Relaxed structures: P63/mmc BaAgP(10-10) on Fd-3m Ge(100)

2 cells of BaAgP(10-10) on 5 of Ge(100), with [0001] along [01-3]; the film is strained by +0.9% and −0.2% in the plane and −0.1% along its normal. The learned potential PET-MAD placed the film on the substrate, for up to three pairs of terminations. DFT then relaxed up to 6 Å on each side of the interface, with the rest of the substrate held and the rest of the film rigid, and the same atoms of each slab alone.

The interface (24 Ag, 24 Ba, 80 Ge, 10 H and 24 P atoms), relaxed in r2SCAN+rVV10:
162
Lattice="4.0008 8.0016 0 -8.0016 4.0008 0 0 0 60.48" pbc="T T F"
H -2.807 2.016 6.718
H -1.188 2.007 6.723
H -6.807 6.016 6.718
H -5.189 6.008 6.723
H -2.807 6.016 6.718
H -1.188 6.008 6.723
H 1.194 6.016 6.718
H 2.812 6.008 6.723
H -2.807 10.017 6.718
H -1.188 10.009 6.723
Ge -3.996 2.009 7.662
Ge 0.005 2.009 7.662
Ge -3.996 6.01 7.662
Ge 0.005 6.01 7.662
Ge -3.996 10.011 7.662
Ge 0.003 0.008 9.04
Ge -3.997 4.009 9.04
Ge 0.003 4.009 9.04
Ge -3.997 8.01 9.04
Ge 0.003 8.01 9.04
Ge -5.998 4.005 10.449
Ge -1.997 4.005 10.449
Ge 2.004 4.005 10.449
Ge -1.997 8.006 10.449
Ge 2.004 8.006 10.449
Ge -1.999 2.005 11.87
Ge -6 6.005 11.87
Ge -1.999 6.005 11.87
Ge 2.001 6.005 11.87
Ge -2 10.006 11.87
Ge -4.001 2 13.286
Ge 0 2 13.286
Ge -4.001 6.001 13.286
Ge 0 6.001 13.286
Ge -4.001 10.002 13.286
Ge 0 0 14.701
Ge -4.001 4.001 14.701
Ge 0 4.001 14.701
Ge -4.001 8.002 14.701
Ge 0 8.002 14.701
Ge -6.001 4.001 16.115
Ge -2 4.001 16.115
Ge 2 4.001 16.115
Ge -2 8.002 16.115
Ge 2 8.002 16.115
Ge -2 2 17.53
Ge -6.001 6.001 17.53
Ge -2 6.001 17.53
Ge 2 6.001 17.53
Ge -2 10.002 17.53
Ge -4.001 2 18.944
Ge 0 2 18.944
Ge -4.001 6.001 18.944
Ge 0 6.001 18.944
Ge -4.001 10.002 18.944
Ge 0 0 20.359
Ge -4.001 4.001 20.359
Ge 0 4.001 20.359
Ge -4.001 8.002 20.359
Ge 0 8.002 20.359
Ge -6.001 4.001 21.773
Ge -2 4.001 21.773
Ge 2 4.001 21.773
Ge -2 8.002 21.773
Ge 2 8.002 21.773
Ge -2 2 23.188
Ge -6.001 6.001 23.188
Ge -2 6.001 23.188
Ge 2 6.001 23.188
Ge -2 10.002 23.188
Ge -0.014 2.047 24.614
Ge -3.987 5.909 24.593
Ge 0 6.088 24.615
Ge -4.017 9.985 24.568
Ge 0.014 9.987 24.63
Ge -4.01 7.936 25.897
Ge 3.984 7.992 25.949
Ge -0.029 4.108 26.005
Ge -4.019 3.945 26.098
Ge 0.074 8.041 26.144
Ge -5.991 7.931 27.349
Ge -6.099 3.979 27.417
Ge -2.068 8.167 27.369
Ge -1.96 3.839 27.542
Ge 2.152 8.075 27.612
Ge -2.275 6.068 28.64
Ge 2.88 5.877 28.721
Ge -6.521 5.962 28.821
Ge -2.488 10.054 28.914
Ge -1.221 2.003 29.11
Ag 0.05 5.425 29.68
Ag -4.341 7.144 29.791
P 2.14 4.895 30.911
P -1.98 6.53 30.956
Ba 1.17 7.916 31.683
Ba -0.933 3.426 32.14
Ba -5.076 5.251 32.114
Ba -2.952 9.568 32.098
P 0.022 0.509 33.422
P -3.971 2.494 33.419
Ag 2.034 4.637 33.452
Ag -1.974 6.475 33.47
P -4.029 7.439 34.619
Ag -1.999 1.461 34.69
Ag -5.997 3.473 34.731
P 0.002 5.495 34.671
Ba 1.01 2.49 35.978
Ba -2.991 4.491 35.978
Ba 3.011 6.491 35.978
Ba -0.99 8.492 35.978
P -1.991 1.49 37.271
P -5.991 3.491 37.271
Ag 0.01 5.491 37.271
Ag -3.991 7.492 37.271
Ag 0.01 0.49 38.565
Ag -3.991 2.49 38.565
P 2.01 4.491 38.565
P -1.99 6.491 38.565
Ba -0.99 3.491 39.858
Ba -4.991 5.491 39.858
Ba 1.01 7.492 39.858
Ba -2.991 9.492 39.858
P 0.01 0.49 41.151
P -3.991 2.49 41.151
Ag 2.01 4.491 41.151
Ag -1.99 6.491 41.151
Ag -1.991 1.49 42.445
Ag -5.991 3.491 42.445
P 0.01 5.491 42.445
P -3.991 7.492 42.445
Ba 1.01 2.49 43.738
Ba -2.991 4.491 43.738
Ba 3.011 6.491 43.738
Ba -0.99 8.492 43.738
P -1.991 1.49 45.032
P -5.991 3.491 45.032
Ag 0.01 5.491 45.032
Ag -3.991 7.492 45.032
Ag 0.01 0.49 46.325
Ag -3.991 2.49 46.325
P 2.01 4.491 46.325
P -1.99 6.491 46.325
Ba -0.99 3.491 47.619
Ba -4.991 5.491 47.619
Ba 1.01 7.492 47.619
Ba -2.991 9.492 47.619
P 0.009 0.491 48.938
P -3.991 2.492 48.938
Ag 2.009 4.496 48.895
Ag -1.992 6.496 48.895
Ag -1.99 1.487 50.205
Ag -5.991 3.488 50.205
P 0.007 5.494 50.247
P -3.994 7.494 50.247
Ba 1.02 2.522 51.463
Ba -2.981 4.522 51.463
Ba 3.002 6.464 51.463
Ba -0.999 8.465 51.463
P -1.994 1.502 52.773
P -5.995 3.503 52.773
Ag 0.005 0.495 53.738
Ag -3.995 2.495 53.738

The strained slab of P63/mmc BaAgP(10-10) alone (24 Ag, 24 Ba and 24 P atoms), relaxed in r2SCAN+rVV10:
72
Lattice="4.0008 8.0016 0 -8.0016 4.0008 0 0 0 38.4" pbc="T T F"
Ag -0.017 5.514 7.297
Ag -4.018 7.513 7.298
P 1.986 4.517 8.226
P -2.019 6.51 8.226
Ba -1.034 3.48 9.536
Ba -5.034 5.479 9.537
Ba 1.004 7.548 9.534
Ba -2.997 9.551 9.533
P -0.015 0.512 10.773
P -4.016 2.513 10.773
Ag 1.986 4.514 10.786
Ag -2.015 6.515 10.785
Ag -2.014 1.512 12.103
Ag -6.015 3.512 12.104
P -0.015 5.515 12.065
P -4.015 7.514 12.065
Ba 0.986 2.514 13.38
Ba -3.015 4.514 13.38
Ba 2.986 6.514 13.38
Ba -1.015 8.515 13.38
P -2.015 1.513 14.673
P -6.016 3.514 14.673
Ag -0.015 5.514 14.673
Ag -4.016 7.514 14.673
Ag -0.015 0.513 15.967
Ag -4.016 2.514 15.967
P 1.986 4.514 15.967
P -2.015 6.514 15.967
Ba -1.015 3.514 17.26
Ba -5.016 5.514 17.26
Ba 0.986 7.514 17.26
Ba -3.015 9.515 17.26
P -0.015 0.513 18.554
P -4.016 2.514 18.554
Ag 1.986 4.514 18.554
Ag -2.015 6.514 18.554
Ag -2.015 1.513 19.847
Ag -6.016 3.514 19.847
P -0.015 5.514 19.847
P -4.016 7.514 19.847
Ba 0.986 2.514 21.14
Ba -3.015 4.514 21.14
Ba 2.986 6.514 21.14
Ba -1.015 8.515 21.14
P -2.015 1.513 22.434
P -6.016 3.514 22.434
Ag -0.015 5.514 22.434
Ag -4.016 7.514 22.434
Ag -0.015 0.513 23.727
Ag -4.016 2.514 23.727
P 1.986 4.514 23.727
P -2.015 6.514 23.727
Ba -1.015 3.514 25.021
Ba -5.016 5.514 25.021
Ba 0.986 7.514 25.021
Ba -3.015 9.515 25.021
P -0.015 0.514 26.341
P -4.016 2.515 26.341
Ag 1.985 4.519 26.297
Ag -2.016 6.519 26.297
Ag -2.015 1.51 27.608
Ag -6.016 3.511 27.608
P -0.017 5.517 27.649
P -4.018 7.517 27.649
Ba 0.996 2.545 28.865
Ba -3.005 4.545 28.865
Ba 2.978 6.487 28.865
Ba -1.023 8.488 28.865
P -2.018 1.525 30.175
P -6.019 3.526 30.175
Ag -0.019 0.518 31.141
Ag -4.02 2.518 31.141
